Relaxed surfaces of SnIrO4 (Cmmm)

Miller indices refer to the conventional cell with roughly a = 6.6 Å, b = 6.6 Å, c = 3.2 Å. A slab's termination, or an adsorbate's site, needn't be the most stable one. Unless it was free, the lattice is the bulk crystal's, which may come from another functional.

A (100) slab (6 Ir, 24 O and 6 Sn atoms), relaxed in RPBE:
36
Lattice="3.2387 0 0 0 13.3635 0 0 0 23.4865" pbc="T T F"
O 0 3.346 7.141
O 0 10.028 7.141
O 1.619 1.292 8.184
O 1.619 5.38 8.205
O 1.619 7.973 8.184
O 1.619 12.062 8.205
Ir 1.619 3.335 8.284
Ir 1.619 10.017 8.284
Sn 0 6.678 8.482
Sn 0 13.359 8.482
O 0 3.328 9.559
O 0 10.01 9.559
O 0 0.004 10.522
O 0 6.685 10.522
Sn 0 3.337 11.743
O 1.619 4.655 11.735
Ir 1.619 6.678 11.743
Sn 0 10.019 11.743
O 1.619 11.337 11.735
Ir 1.619 13.36 11.743
O 1.619 2.019 11.751
O 1.619 8.701 11.751
O 0 6.67 12.964
O 0 13.352 12.964
O 0 3.346 13.927
O 0 10.027 13.927
Sn 0 6.678 15.004
Sn 0 13.36 15.004
Ir 1.619 3.339 15.203
Ir 1.619 10.02 15.203
O 1.619 1.294 15.281
O 1.619 5.382 15.302
O 1.619 7.975 15.281
O 1.619 12.064 15.302
O 0 3.328 16.346
O 0 10.01 16.346

A (100) slab with N added as an adsorbate (12 Ir, 1 N, 48 O and 12 Sn atoms, net moment 0.6 μB), relaxed in RPBE with the first 44 atoms held:
73
Lattice="6.4775 0 0 0 13.3635 0 0 0 23.4865" pbc="T T F"
O 0 3.346 5.891
O 3.239 3.346 5.891
O 0 10.028 5.891
O 3.239 10.028 5.891
O 1.619 1.292 6.934
O 4.858 1.292 6.934
O 1.619 7.973 6.934
O 4.858 7.973 6.934
Ir 1.619 3.335 7.034
Ir 4.858 3.335 7.034
O 1.619 5.38 6.955
O 4.858 5.38 6.955
Ir 1.619 10.017 7.034
Ir 4.858 10.017 7.034
O 1.619 12.062 6.955
O 4.858 12.062 6.955
Sn 0 6.678 7.232
Sn 3.239 6.678 7.232
Sn 0 13.359 7.232
Sn 3.239 13.359 7.232
O 0 3.328 8.309
O 3.239 3.328 8.309
O 0 10.01 8.309
O 3.239 10.01 8.309
O 0 0.004 9.272
O 3.239 0.004 9.272
O 0 6.685 9.272
O 3.239 6.685 9.272
O 1.619 2.019 10.501
O 4.858 2.019 10.501
Sn 0 3.337 10.493
Sn 3.239 3.337 10.493
O 1.619 4.655 10.485
O 4.858 4.655 10.485
Ir 1.619 6.678 10.493
Ir 4.858 6.678 10.493
O 1.619 8.701 10.501
O 4.858 8.701 10.501
Sn 0 10.019 10.493
Sn 3.239 10.019 10.493
O 1.619 11.337 10.485
O 4.858 11.337 10.485
Ir 1.619 13.36 10.493
Ir 4.858 13.36 10.493
O 0.001 6.67 11.723
O 3.237 6.67 11.723
O 3.246 13.344 11.722
O 6.47 13.343 11.723
O 3.256 3.522 12.648
O 6.46 3.522 12.648
O 3.255 9.853 12.641
O 6.461 9.854 12.641
O 1.619 1.472 13.488
O 1.62 11.821 13.568
Sn 0.009 0.115 13.818
Sn 3.23 0.115 13.818
Sn 3.243 6.684 13.76
Sn 6.472 6.684 13.76
O 4.858 1.362 13.928
Ir 1.619 3.389 13.87
Ir 4.858 3.394 13.924
Ir 1.619 9.925 13.892
Ir 4.858 10.047 13.914
O 4.858 12.105 13.928
O 1.619 5.399 14.108
O 4.858 7.983 14.065
O 4.858 5.416 14.157
O 1.619 7.908 14.163
O 0.025 3.263 15.043
O 3.213 3.263 15.043
O 0.006 10 15.042
O 3.233 10 15.042
N 1.62 12.585 14.958

A (100) slab with N added as an adsorbate (12 Ir, 1 N, 48 O and 12 Sn atoms, net moment 1.8 μB), relaxed in RPBE with the first 44 atoms held:
73
Lattice="6.4775 0 0 0 13.3635 0 0 0 23.4865" pbc="T T F"
O 0 3.346 5.891
O 3.239 3.346 5.891
O 0 10.028 5.891
O 3.239 10.028 5.891
O 1.619 1.292 6.934
O 4.858 1.292 6.934
O 1.619 7.973 6.934
O 4.858 7.973 6.934
Ir 1.619 3.335 7.034
Ir 4.858 3.335 7.034
O 1.619 5.38 6.955
O 4.858 5.38 6.955
Ir 1.619 10.017 7.034
Ir 4.858 10.017 7.034
O 1.619 12.062 6.955
O 4.858 12.062 6.955
Sn 0 6.678 7.232
Sn 3.239 6.678 7.232
Sn 0 13.359 7.232
Sn 3.239 13.359 7.232
O 0 3.328 8.309
O 3.239 3.328 8.309
O 0 10.01 8.309
O 3.239 10.01 8.309
O 0 0.004 9.272
O 3.239 0.004 9.272
O 0 6.685 9.272
O 3.239 6.685 9.272
O 1.619 2.019 10.501
O 4.858 2.019 10.501
Sn 0 3.337 10.493
Sn 3.239 3.337 10.493
O 1.619 4.655 10.485
O 4.858 4.655 10.485
Ir 1.619 6.678 10.493
Ir 4.858 6.678 10.493
O 1.619 8.701 10.501
O 4.858 8.701 10.501
Sn 0 10.019 10.493
Sn 3.239 10.019 10.493
O 1.619 11.337 10.485
O 4.858 11.337 10.485
Ir 1.619 13.36 10.493
Ir 4.858 13.36 10.493
O 0 6.664 11.714
O 3.239 6.674 11.712
O 3.239 13.349 11.713
O 0 13.359 11.713
O 3.239 3.347 12.633
O 0 3.345 12.724
O 0 10.029 12.674
O 3.239 10.028 12.677
Sn 0 6.705 13.747
Sn 0 13.332 13.746
Sn 3.239 0.013 13.756
Sn 3.239 6.662 13.755
Ir 1.615 3.339 13.977
Ir 4.862 3.339 13.977
O 1.625 7.979 14.028
O 4.852 7.979 14.028
Ir 1.621 10.02 13.952
Ir 4.856 10.02 13.952
O 1.602 1.284 14.075
O 4.876 1.284 14.075
O 1.603 5.393 14.089
O 4.875 5.393 14.089
O 1.625 12.061 14.052
O 4.853 12.061 14.052
O 3.239 3.332 15.094
O 0 10.006 15.095
O 3.239 10.008 15.098
N 0 3.332 15.194
O 0 3.322 16.402

A (100) slab (12 Ir, 48 O and 12 Sn atoms, net moment 2.9 μB), relaxed in RPBE with the first 44 atoms held:
72
Lattice="6.4775 0 0 0 13.3635 0 0 0 23.4865" pbc="T T F"
O 0 3.346 5.891
O 3.239 3.346 5.891
O 0 10.028 5.891
O 3.239 10.028 5.891
O 1.619 1.292 6.934
O 4.858 1.292 6.934
O 1.619 7.973 6.934
O 4.858 7.973 6.934
Ir 1.619 3.335 7.034
Ir 4.858 3.335 7.034
O 1.619 5.38 6.955
O 4.858 5.38 6.955
Ir 1.619 10.017 7.034
Ir 4.858 10.017 7.034
O 1.619 12.062 6.955
O 4.858 12.062 6.955
Sn 0 6.678 7.232
Sn 3.239 6.678 7.232
Sn 0 13.359 7.232
Sn 3.239 13.359 7.232
O 0 3.328 8.309
O 3.239 3.328 8.309
O 0 10.01 8.309
O 3.239 10.01 8.309
O 0 0.004 9.272
O 3.239 0.004 9.272
O 0 6.685 9.272
O 3.239 6.685 9.272
O 1.619 2.019 10.501
O 4.858 2.019 10.501
Sn 0 3.337 10.493
Sn 3.239 3.337 10.493
O 1.619 4.655 10.485
O 4.858 4.655 10.485
Ir 1.619 6.678 10.493
Ir 4.858 6.678 10.493
O 1.619 8.701 10.501
O 4.858 8.701 10.501
Sn 0 10.019 10.493
Sn 3.239 10.019 10.493
O 1.619 11.337 10.485
O 4.858 11.337 10.485
Ir 1.619 13.36 10.493
Ir 4.858 13.36 10.493
O 0 6.67 11.715
O 3.239 6.67 11.715
O 0 13.352 11.715
O 3.239 13.353 11.715
O 0 3.35 12.679
O 3.239 3.35 12.679
O 0 10.022 12.678
O 3.239 10.022 12.678
Sn 0 6.679 13.755
Sn 3.239 6.679 13.755
Sn 0 13.361 13.755
Sn 3.239 13.361 13.755
O 1.619 1.296 14.024
O 4.858 1.295 14.024
Ir 1.619 3.34 13.952
Ir 4.858 3.34 13.952
O 1.619 7.976 14.036
O 4.858 7.976 14.035
Ir 1.619 10.02 13.952
Ir 4.858 10.021 13.951
O 1.619 12.065 14.041
O 4.858 12.064 14.04
O 1.619 5.384 14.053
O 4.858 5.384 14.052
O 0 3.326 15.095
O 3.239 3.326 15.095
O -0.001 10.019 15.095
O 3.239 10.019 15.095

A (100) slab with C added as an adsorbate (1 C, 12 Ir, 48 O and 12 Sn atoms, net moment 1 μB), relaxed in RPBE with the first 44 atoms held:
73
Lattice="6.4775 0 0 0 13.3635 0 0 0 23.4865" pbc="T T F"
O 0 3.346 5.891
O 3.239 3.346 5.891
O 0 10.028 5.891
O 3.239 10.028 5.891
O 1.619 1.292 6.934
O 4.858 1.292 6.934
O 1.619 7.973 6.934
O 4.858 7.973 6.934
Ir 1.619 3.335 7.034
Ir 4.858 3.335 7.034
O 1.619 5.38 6.955
O 4.858 5.38 6.955
Ir 1.619 10.017 7.034
Ir 4.858 10.017 7.034
O 1.619 12.062 6.955
O 4.858 12.062 6.955
Sn 0 6.678 7.232
Sn 3.239 6.678 7.232
Sn 0 13.359 7.232
Sn 3.239 13.359 7.232
O 0 3.328 8.309
O 3.239 3.328 8.309
O 0 10.01 8.309
O 3.239 10.01 8.309
O 0 0.004 9.272
O 3.239 0.004 9.272
O 0 6.685 9.272
O 3.239 6.685 9.272
O 1.619 2.019 10.501
O 4.858 2.019 10.501
Sn 0 3.337 10.493
Sn 3.239 3.337 10.493
O 1.619 4.655 10.485
O 4.858 4.655 10.485
Ir 1.619 6.678 10.493
Ir 4.858 6.678 10.493
O 1.619 8.701 10.501
O 4.858 8.701 10.501
Sn 0 10.019 10.493
Sn 3.239 10.019 10.493
O 1.619 11.337 10.485
O 4.858 11.337 10.485
Ir 1.619 13.36 10.493
Ir 4.858 13.36 10.493
O 3.24 6.67 11.713
O 6.476 6.67 11.713
O 3.24 13.349 11.713
O 6.476 13.349 11.713
O 0.014 3.368 12.701
O 3.224 3.368 12.701
O 0.001 10.038 12.678
O 3.238 10.038 12.678
Sn 3.242 6.68 13.755
Sn 6.474 6.68 13.755
Sn 3.242 13.358 13.754
Sn 6.474 13.358 13.754
O 1.619 1.299 13.94
O 4.858 1.315 14.01
Ir 1.619 3.339 13.993
Ir 4.858 3.34 13.966
O 1.619 5.385 14
O 1.619 7.976 14.02
O 4.858 7.979 14.015
Ir 1.619 10.023 13.953
Ir 4.858 10.022 13.951
O 4.858 5.367 14.074
O 1.619 12.068 14.069
O 4.858 12.065 14.062
O 0 9.998 15.095
O 3.238 9.998 15.095
O 3.27 3.311 15.272
O 6.446 3.311 15.272
C 1.619 3.32 15.883

A (100) slab with C added as an adsorbate (1 C, 12 Ir, 48 O and 12 Sn atoms, net moment 1.2 μB), relaxed in RPBE with the first 44 atoms held:
73
Lattice="6.4775 0 0 0 13.3635 0 0 0 23.4865" pbc="T T F"
O 0 3.346 5.891
O 3.239 3.346 5.891
O 0 10.028 5.891
O 3.239 10.028 5.891
O 1.619 1.292 6.934
O 4.858 1.292 6.934
O 1.619 7.973 6.934
O 4.858 7.973 6.934
Ir 1.619 3.335 7.034
Ir 4.858 3.335 7.034
O 1.619 5.38 6.955
O 4.858 5.38 6.955
Ir 1.619 10.017 7.034
Ir 4.858 10.017 7.034
O 1.619 12.062 6.955
O 4.858 12.062 6.955
Sn 0 6.678 7.232
Sn 3.239 6.678 7.232
Sn 0 13.359 7.232
Sn 3.239 13.359 7.232
O 0 3.328 8.309
O 3.239 3.328 8.309
O 0 10.01 8.309
O 3.239 10.01 8.309
O 0 0.004 9.272
O 3.239 0.004 9.272
O 0 6.685 9.272
O 3.239 6.685 9.272
O 1.619 2.019 10.501
O 4.858 2.019 10.501
Sn 0 3.337 10.493
Sn 3.239 3.337 10.493
O 1.619 4.655 10.485
O 4.858 4.655 10.485
Ir 1.619 6.678 10.493
Ir 4.858 6.678 10.493
O 1.619 8.701 10.501
O 4.858 8.701 10.501
Sn 0 10.019 10.493
Sn 3.239 10.019 10.493
O 1.619 11.337 10.485
O 4.858 11.337 10.485
Ir 1.619 13.36 10.493
Ir 4.858 13.36 10.493
O 0.007 6.664 11.707
O 3.231 6.664 11.707
O 3.24 13.351 11.72
O 6.476 13.351 11.72
O 0.008 10.112 12.648
O 3.231 10.112 12.648
O 3.249 3.252 12.661
O 6.467 3.252 12.661
O 4.858 8.063 13.618
O 1.619 5.267 13.689
Sn 0.031 6.72 13.832
Sn 3.208 6.72 13.832
Sn 3.245 13.347 13.771
Sn 6.471 13.347 13.771
Ir 1.619 3.348 13.913
Ir 4.858 3.355 13.933
O 4.858 5.402 13.927
Ir 1.619 9.978 13.908
Ir 4.858 9.965 13.895
O 1.619 1.274 14.046
O 4.858 1.294 14.058
O 1.619 12.026 14.119
O 4.858 12.042 14.12
O 0 9.805 15.038
O 3.239 9.805 15.038
O 0.012 3.382 15.073
O 3.227 3.382 15.073
O 1.619 7.906 17.941
C 1.619 8.876 18.54

A (100) slab with C added as an adsorbate (1 C, 12 Ir, 48 O and 12 Sn atoms, net moment 0.8 μB), relaxed in RPBE with the first 44 atoms held:
73
Lattice="6.4775 0 0 0 13.3635 0 0 0 23.4865" pbc="T T F"
O 0 3.346 5.891
O 3.239 3.346 5.891
O 0 10.028 5.891
O 3.239 10.028 5.891
O 1.619 1.292 6.934
O 4.858 1.292 6.934
O 1.619 7.973 6.934
O 4.858 7.973 6.934
Ir 1.619 3.335 7.034
Ir 4.858 3.335 7.034
O 1.619 5.38 6.955
O 4.858 5.38 6.955
Ir 1.619 10.017 7.034
Ir 4.858 10.017 7.034
O 1.619 12.062 6.955
O 4.858 12.062 6.955
Sn 0 6.678 7.232
Sn 3.239 6.678 7.232
Sn 0 13.359 7.232
Sn 3.239 13.359 7.232
O 0 3.328 8.309
O 3.239 3.328 8.309
O 0 10.01 8.309
O 3.239 10.01 8.309
O 0 0.004 9.272
O 3.239 0.004 9.272
O 0 6.685 9.272
O 3.239 6.685 9.272
O 1.619 2.019 10.501
O 4.858 2.019 10.501
Sn 0 3.337 10.493
Sn 3.239 3.337 10.493
O 1.619 4.655 10.485
O 4.858 4.655 10.485
Ir 1.619 6.678 10.493
Ir 4.858 6.678 10.493
O 1.619 8.701 10.501
O 4.858 8.701 10.501
Sn 0 10.019 10.493
Sn 3.239 10.019 10.493
O 1.619 11.337 10.485
O 4.858 11.337 10.485
Ir 1.619 13.36 10.493
Ir 4.858 13.36 10.493
O 3.24 6.682 11.718
O 6.476 6.683 11.712
O 3.24 13.339 11.718
O 6.476 13.339 11.712
O 3.232 3.345 12.677
O 6.476 3.345 12.673
O 0.027 10.023 12.737
O 3.327 10.024 12.716
Sn 6.476 0.02 13.743
Sn 6.476 6.651 13.742
Sn 3.236 6.681 13.764
Sn 3.236 13.355 13.764
Ir 4.852 3.337 13.945
Ir 1.675 10.019 13.878
O 1.618 1.294 14.043
O 4.853 1.301 14.009
Ir 1.615 3.337 13.955
O 4.853 5.373 14.031
O 1.618 5.379 14.064
O 1.605 7.99 14.057
O 4.874 7.95 14.134
Ir 4.892 10.019 14.141
O 1.606 12.046 14.066
O 4.873 12.087 14.144
O 3.238 3.325 15.098
O 6.47 3.326 15.095
O 3.166 10.014 15.15
C 5.852 10.016 15.734
O 6.213 10.015 16.838

A (100) slab with O added as an adsorbate (12 Ir, 49 O and 12 Sn atoms, net moment 1.5 μB), relaxed in RPBE with the first 44 atoms held:
73
Lattice="6.4775 0 0 0 13.3635 0 0 0 23.4865" pbc="T T F"
O 0 3.346 5.891
O 3.239 3.346 5.891
O 0 10.028 5.891
O 3.239 10.028 5.891
O 1.619 1.292 6.934
O 4.858 1.292 6.934
O 1.619 7.973 6.934
O 4.858 7.973 6.934
Ir 1.619 3.335 7.034
Ir 4.858 3.335 7.034
O 1.619 5.38 6.955
O 4.858 5.38 6.955
Ir 1.619 10.017 7.034
Ir 4.858 10.017 7.034
O 1.619 12.062 6.955
O 4.858 12.062 6.955
Sn 0 6.678 7.232
Sn 3.239 6.678 7.232
Sn 0 13.359 7.232
Sn 3.239 13.359 7.232
O 0 3.328 8.309
O 3.239 3.328 8.309
O 0 10.01 8.309
O 3.239 10.01 8.309
O 0 0.004 9.272
O 3.239 0.004 9.272
O 0 6.685 9.272
O 3.239 6.685 9.272
O 1.619 2.019 10.501
O 4.858 2.019 10.501
Sn 0 3.337 10.493
Sn 3.239 3.337 10.493
O 1.619 4.655 10.485
O 4.858 4.655 10.485
Ir 1.619 6.678 10.493
Ir 4.858 6.678 10.493
O 1.619 8.701 10.501
O 4.858 8.701 10.501
Sn 0 10.019 10.493
Sn 3.239 10.019 10.493
O 1.619 11.337 10.485
O 4.858 11.337 10.485
Ir 1.619 13.36 10.493
Ir 4.858 13.36 10.493
O -0.001 6.672 11.724
O 3.239 6.672 11.724
O 0.018 13.355 11.706
O 3.221 13.355 11.706
O 0.027 3.499 12.639
O 3.212 3.499 12.639
O 0.027 9.865 12.639
O 3.212 9.865 12.639
O 4.858 1.458 13.355
O 4.858 11.9 13.359
Ir 4.858 3.327 13.837
Sn 0.001 6.678 13.768
Sn 3.238 6.678 13.768
Ir 4.858 10.032 13.837
Ir 1.619 3.319 13.918
Ir 1.619 10.04 13.918
Sn 3.337 13.361 13.941
Sn 6.379 13.361 13.941
O 1.619 1.269 13.985
O 1.619 12.09 13.991
O 1.619 5.382 14.125
O 4.858 5.388 14.115
O 1.619 7.976 14.12
O 4.858 7.97 14.11
O 3.272 3.213 15.013
O 6.444 3.213 15.013
O 3.273 10.143 15.013
O 6.444 10.143 15.013
O 4.858 13.361 15.418

A (100) slab with O added as an adsorbate (12 Ir, 49 O and 12 Sn atoms, net moment 1.4 μB), relaxed in RPBE with the first 44 atoms held:
73
Lattice="6.4775 0 0 0 13.3635 0 0 0 23.4865" pbc="T T F"
O 0 3.346 5.891
O 3.239 3.346 5.891
O 0 10.028 5.891
O 3.239 10.028 5.891
O 1.619 1.292 6.934
O 4.858 1.292 6.934
O 1.619 7.973 6.934
O 4.858 7.973 6.934
Ir 1.619 3.335 7.034
Ir 4.858 3.335 7.034
O 1.619 5.38 6.955
O 4.858 5.38 6.955
Ir 1.619 10.017 7.034
Ir 4.858 10.017 7.034
O 1.619 12.062 6.955
O 4.858 12.062 6.955
Sn 0 6.678 7.232
Sn 3.239 6.678 7.232
Sn 0 13.359 7.232
Sn 3.239 13.359 7.232
O 0 3.328 8.309
O 3.239 3.328 8.309
O 0 10.01 8.309
O 3.239 10.01 8.309
O 0 0.004 9.272
O 3.239 0.004 9.272
O 0 6.685 9.272
O 3.239 6.685 9.272
O 1.619 2.019 10.501
O 4.858 2.019 10.501
Sn 0 3.337 10.493
Sn 3.239 3.337 10.493
O 1.619 4.655 10.485
O 4.858 4.655 10.485
Ir 1.619 6.678 10.493
Ir 4.858 6.678 10.493
O 1.619 8.701 10.501
O 4.858 8.701 10.501
Sn 0 10.019 10.493
Sn 3.239 10.019 10.493
O 1.619 11.337 10.485
O 4.858 11.337 10.485
Ir 1.619 13.36 10.493
Ir 4.858 13.36 10.493
O 0 6.677 11.714
O 3.239 6.666 11.714
O 0 13.345 11.713
O 3.239 13.357 11.713
O 3.241 10.025 12.622
O 0.002 3.348 12.676
O 3.241 3.348 12.678
O 0.001 10.025 12.802
Sn 0.002 6.688 13.75
Sn 3.241 0.022 13.756
Sn 3.241 6.654 13.756
Sn 0.002 13.348 13.75
O 1.613 1.295 14.031
O 4.869 1.295 14.03
Ir 1.617 3.339 13.955
Ir 4.865 3.339 13.954
O 1.641 7.984 14.017
O 4.841 7.984 14.019
Ir 1.689 10.02 13.998
Ir 4.792 10.02 14
O 1.642 12.056 14.03
O 4.84 12.056 14.031
O 1.614 5.382 14.058
O 4.868 5.382 14.057
O 0.002 3.325 15.102
O 3.241 3.324 15.094
O 3.241 10.015 15.143
O 0.691 10.015 15.636
O 5.793 10.015 15.638

A (100) slab with CO added as an adsorbate (1 C, 12 Ir, 49 O and 12 Sn atoms), relaxed in RPBE with the first 44 atoms held:
74
Lattice="6.4775 0 0 0 13.3635 0 0 0 23.4865" pbc="T T F"
O 0 3.346 5.891
O 3.239 3.346 5.891
O 0 10.028 5.891
O 3.239 10.028 5.891
O 1.619 1.292 6.934
O 4.858 1.292 6.934
O 1.619 7.973 6.934
O 4.858 7.973 6.934
Ir 1.619 3.335 7.034
Ir 4.858 3.335 7.034
O 1.619 5.38 6.955
O 4.858 5.38 6.955
Ir 1.619 10.017 7.034
Ir 4.858 10.017 7.034
O 1.619 12.062 6.955
O 4.858 12.062 6.955
Sn 0 6.678 7.232
Sn 3.239 6.678 7.232
Sn 0 13.359 7.232
Sn 3.239 13.359 7.232
O 0 3.328 8.309
O 3.239 3.328 8.309
O 0 10.01 8.309
O 3.239 10.01 8.309
O 0 0.004 9.272
O 3.239 0.004 9.272
O 0 6.685 9.272
O 3.239 6.685 9.272
O 1.619 2.019 10.501
O 4.858 2.019 10.501
Sn 0 3.337 10.493
Sn 3.239 3.337 10.493
O 1.619 4.655 10.485
O 4.858 4.655 10.485
Ir 1.619 6.678 10.493
Ir 4.858 6.678 10.493
O 1.619 8.701 10.501
O 4.858 8.701 10.501
Sn 0 10.019 10.493
Sn 3.239 10.019 10.493
O 1.619 11.337 10.485
O 4.858 11.337 10.485
Ir 1.619 13.36 10.493
Ir 4.858 13.36 10.493
O 0 6.671 11.723
O 3.239 6.672 11.707
O 0 13.353 11.716
O 3.239 13.353 11.715
O 0 3.34 12.676
O 3.239 3.346 12.676
O 0 10.029 12.676
O 3.239 10.023 12.676
Sn 3.239 6.679 13.734
Sn 0 6.679 13.777
Sn 0 13.36 13.756
Sn 3.239 13.361 13.754
Ir 1.62 3.338 13.95
Ir 4.858 3.338 13.949
Ir 4.858 10.022 13.95
O 1.621 1.296 14.039
O 4.857 1.296 14.038
O 1.62 5.386 14.038
O 4.858 5.386 14.038
O 1.62 7.973 14.024
O 4.859 7.973 14.024
Ir 1.62 10.022 13.95
O 1.621 12.063 14.056
O 4.857 12.063 14.056
O 0 3.335 15.101
O 3.239 3.347 15.097
O 0 10.008 15.102
O 3.239 9.994 15.097
C 0.003 6.687 16.613
O 0.008 6.694 17.748

A (100) slab with CO added as an adsorbate (1 C, 12 Ir, 49 O and 12 Sn atoms, net moment 1.5 μB), relaxed in RPBE with the first 44 atoms held:
74
Lattice="6.4775 0 0 0 13.3635 0 0 0 23.4865" pbc="T T F"
O 0 3.346 5.891
O 3.239 3.346 5.891
O 0 10.028 5.891
O 3.239 10.028 5.891
O 1.619 1.292 6.934
O 4.858 1.292 6.934
O 1.619 7.973 6.934
O 4.858 7.973 6.934
Ir 1.619 3.335 7.034
Ir 4.858 3.335 7.034
O 1.619 5.38 6.955
O 4.858 5.38 6.955
Ir 1.619 10.017 7.034
Ir 4.858 10.017 7.034
O 1.619 12.062 6.955
O 4.858 12.062 6.955
Sn 0 6.678 7.232
Sn 3.239 6.678 7.232
Sn 0 13.359 7.232
Sn 3.239 13.359 7.232
O 0 3.328 8.309
O 3.239 3.328 8.309
O 0 10.01 8.309
O 3.239 10.01 8.309
O 0 0.004 9.272
O 3.239 0.004 9.272
O 0 6.685 9.272
O 3.239 6.685 9.272
O 1.619 2.019 10.501
O 4.858 2.019 10.501
Sn 0 3.337 10.493
Sn 3.239 3.337 10.493
O 1.619 4.655 10.485
O 4.858 4.655 10.485
Ir 1.619 6.678 10.493
Ir 4.858 6.678 10.493
O 1.619 8.701 10.501
O 4.858 8.701 10.501
Sn 0 10.019 10.493
Sn 3.239 10.019 10.493
O 1.619 11.337 10.485
O 4.858 11.337 10.485
Ir 1.619 13.36 10.493
Ir 4.858 13.36 10.493
O 3.239 0.004 11.715
O 3.239 6.594 11.662
O 0 6.667 11.74
O 0 13.336 11.726
O 0 3.347 12.678
O 3.239 3.398 12.672
O 6.477 10.12 12.687
O 3.238 10.365 12.657
O 1.732 8.03 13.624
O 4.745 8.029 13.63
Sn 3.239 6.621 13.684
Sn 0 0.006 13.775
Sn 3.238 13.306 13.763
Ir 1.619 3.357 13.949
Ir 4.86 3.357 13.949
Sn 0 6.826 13.917
Ir 1.676 10.012 13.886
Ir 4.8 10.013 13.887
O 1.636 1.292 13.986
O 4.841 1.292 13.986
O 1.603 5.411 14.071
O 4.875 5.411 14.07
O 1.587 12.051 14.214
O 4.889 12.051 14.214
O 3.237 9.901 15.045
O 0 3.276 15.087
O 3.239 3.323 15.084
O 0 9.609 15.233
C 6.473 8.323 15.768
O 6.46 8.066 16.934

A (100) slab with CO added as an adsorbate (1 C, 12 Ir, 49 O and 12 Sn atoms, net moment 2 μB), relaxed in RPBE with the first 44 atoms held:
74
Lattice="6.4775 0 0 0 13.3635 0 0 0 23.4865" pbc="T T F"
O 0 3.346 5.891
O 3.239 3.346 5.891
O 0 10.028 5.891
O 3.239 10.028 5.891
O 1.619 1.292 6.934
O 4.858 1.292 6.934
O 1.619 7.973 6.934
O 4.858 7.973 6.934
Ir 1.619 3.335 7.034
Ir 4.858 3.335 7.034
O 1.619 5.38 6.955
O 4.858 5.38 6.955
Ir 1.619 10.017 7.034
Ir 4.858 10.017 7.034
O 1.619 12.062 6.955
O 4.858 12.062 6.955
Sn 0 6.678 7.232
Sn 3.239 6.678 7.232
Sn 0 13.359 7.232
Sn 3.239 13.359 7.232
O 0 3.328 8.309
O 3.239 3.328 8.309
O 0 10.01 8.309
O 3.239 10.01 8.309
O 0 0.004 9.272
O 3.239 0.004 9.272
O 0 6.685 9.272
O 3.239 6.685 9.272
O 1.619 2.019 10.501
O 4.858 2.019 10.501
Sn 0 3.337 10.493
Sn 3.239 3.337 10.493
O 1.619 4.655 10.485
O 4.858 4.655 10.485
Ir 1.619 6.678 10.493
Ir 4.858 6.678 10.493
O 1.619 8.701 10.501
O 4.858 8.701 10.501
Sn 0 10.019 10.493
Sn 3.239 10.019 10.493
O 1.619 11.337 10.485
O 4.858 11.337 10.485
Ir 1.619 13.36 10.493
Ir 4.858 13.36 10.493
O 6.469 0.008 11.725
O 3.247 0.071 11.673
O 3.231 6.65 11.711
O 6.472 6.689 11.731
O 3.284 9.726 12.572
O 3.234 3.273 12.678
O 6.472 3.324 12.681
O 6.403 9.924 12.768
O 1.703 12.036 13.485
Sn 3.254 0.036 13.704
Sn 3.162 6.719 13.757
Sn 6.425 6.689 13.786
O 4.775 12.007 13.757
Sn 0.017 13.228 13.862
Ir 1.608 3.313 13.955
Ir 4.857 3.324 13.954
O 1.585 5.378 14.006
O 4.805 5.379 13.998
Ir 4.71 9.968 13.955
Ir 1.568 10.108 13.969
O 1.604 1.253 14.092
O 4.901 1.251 14.083
O 1.517 8.001 14.244
O 4.776 7.958 14.197
O 3.143 10.174 15.045
O 3.232 3.326 15.084
O 6.468 3.372 15.1
C 0.264 10.766 15.367
O 0.255 12.013 15.728
O 5.832 9.951 15.781

A (100) slab (8 Ir, 32 O and 8 Sn atoms), relaxed in r2SCAN:
48
Lattice="3.1961 0 0 0 13.1231 0 0 0 26.5822" pbc="T T F"
O 0 3.285 7.094
O 0 9.847 7.094
O 1.598 1.255 8.194
Ir 1.598 3.278 8.227
O 1.598 5.303 8.202
O 1.598 7.817 8.195
Ir 1.598 9.84 8.227
O 1.598 11.864 8.202
Sn 0 6.56 8.511
Sn 0 13.121 8.511
O 0 3.274 9.497
O 0 9.835 9.497
O 0 6.559 10.497
O 0 13.12 10.497
O 1.598 1.984 11.633
Sn 0 3.275 11.569
O 1.598 4.566 11.628
O 1.598 8.546 11.633
Sn 0 9.836 11.569
O 1.598 11.127 11.628
Ir 1.598 6.556 11.723
Ir 1.598 13.117 11.723
O 0 6.552 12.92
O 0 13.114 12.92
O 0 3.276 13.662
O 0 9.837 13.662
O 1.598 1.283 14.949
Ir 1.598 3.272 14.86
O 1.598 7.844 14.949
Ir 1.598 9.834 14.86
O 1.598 5.262 14.954
Sn 0 6.553 15.013
O 1.598 11.824 14.954
Sn 0 13.115 15.013
O 0 3.269 16.086
O 0 9.831 16.086
O 0 6.554 17.085
O 0 13.116 17.085
Sn 0 3.268 18.072
Sn 0 9.83 18.071
O 1.598 2.012 18.388
O 1.598 4.525 18.38
Ir 1.598 6.55 18.356
O 1.598 8.573 18.387
O 1.598 11.087 18.38
Ir 1.598 13.111 18.356
O 0 6.543 19.488
O 0 13.105 19.488

A (111) slab (8 Ir, 32 O and 8 Sn atoms), relaxed in r2SCAN:
48
Lattice="5.6322 0 0 0.0038 9.2885 0 0 0 23.8782" pbc="T T F"
O 1.677 3.706 7.14
O 1.679 8.35 7.14
O 4.409 3.184 7.207
O 4.41 7.829 7.207
Ir 2.856 2.486 8.011
Ir 2.858 7.13 8.011
Sn 0.076 4.529 8.052
Sn 0.078 9.173 8.052
O 4.003 0.94 8.745
O 4.005 5.584 8.745
O 1.205 1.48 8.754
O 1.206 6.124 8.754
O 2.61 3.127 9.839
O 2.612 7.772 9.839
O 5.481 3.744 9.893
O 5.483 8.388 9.893
Sn 3.811 0.053 10.601
Ir 0.991 2.288 10.631
Sn 3.813 4.698 10.601
Ir 0.993 6.932 10.631
O 2.131 0.864 11.418
O 5.004 1.506 11.439
O 2.133 5.508 11.418
O 5.005 6.15 11.439
O 0.822 3.141 12.439
O 0.823 7.785 12.439
O 3.694 3.783 12.46
O 3.696 8.427 12.46
Ir 4.834 2.359 13.247
Ir 4.836 7.003 13.248
Sn 2.014 4.593 13.277
Sn 2.016 9.237 13.277
O 0.344 0.902 13.985
O 3.215 1.519 14.039
O 0.346 5.547 13.985
O 3.217 6.163 14.039
O 4.621 3.167 15.124
O 1.822 3.707 15.133
O 4.622 7.811 15.124
O 1.824 8.351 15.133
Sn 0.117 0.117 15.826
Sn 0.119 4.762 15.826
Ir 2.969 2.16 15.867
Ir 2.971 6.805 15.867
O 4.148 0.941 16.738
O 1.417 1.462 16.671
O 4.15 5.585 16.738
O 1.419 6.106 16.671
